Relaxed point defects in BiInS2 (P21/m)

Each is one defect in a periodic cell, named by the atoms that it adds and removes. Nearby atoms may have rearranged, and its site needn't be the most stable one. Unless it was free, the lattice is the bulk crystal's, which may come from another functional.

One In vacancy (Bi12In11S24), relaxed in r2SCAN+rVV10:
47
Lattice="-4.2722 0 -8.424 0 -11.2523 0 -4.4365 0 16.8405" pbc="T T T"
In -3.757 -8.503 -4.297
In -3.757 -0.874 -4.297
In -3.802 -4.688 -4.202
S -1.577 -8.527 -2.889
S -1.552 -4.688 -2.865
S -1.577 -0.85 -2.889
S -4.865 -10.315 -2.778
S -4.853 -6.573 -2.761
S -4.853 -2.804 -2.761
Bi -1.811 -8.331 -0.321
Bi -1.811 -1.046 -0.321
Bi -1.337 -4.688 -0.075
Bi -4.972 -6.392 0.05
Bi -4.972 -2.985 0.05
Bi -5.298 -10.315 0.077
S -4.964 -10.315 2.726
S -1.662 -8.433 2.686
S -1.651 -4.688 2.698
S -1.662 -0.944 2.686
S -4.953 -6.563 2.778
S -4.953 -2.814 2.778
In -2.721 -10.315 4.155
In -2.727 -6.621 4.161
In -2.727 -2.756 4.161
In -6.06 -8.515 4.313
In -5.981 -4.688 4.252
In -6.06 -0.862 4.313
S -3.819 -8.444 5.608
S -3.777 -4.688 5.627
S -3.819 -0.933 5.608
S -7.14 -6.564 5.675
S -7.14 -2.813 5.675
S -7.057 -10.315 5.805
Bi -7.657 -6.851 8.37
Bi -3.625 -4.688 8.436
Bi -7.657 -2.526 8.37
Bi -7.853 -10.315 8.46
Bi -3.429 -8.115 8.603
Bi -3.429 -1.262 8.603
S -7.127 -10.315 11.005
S -3.832 -8.477 11.109
S -7.18 -6.554 11.118
S -3.853 -4.688 11.147
S -7.18 -2.823 11.118
S -3.832 -0.9 11.109
In -4.975 -6.646 12.526
In -4.975 -2.731 12.526
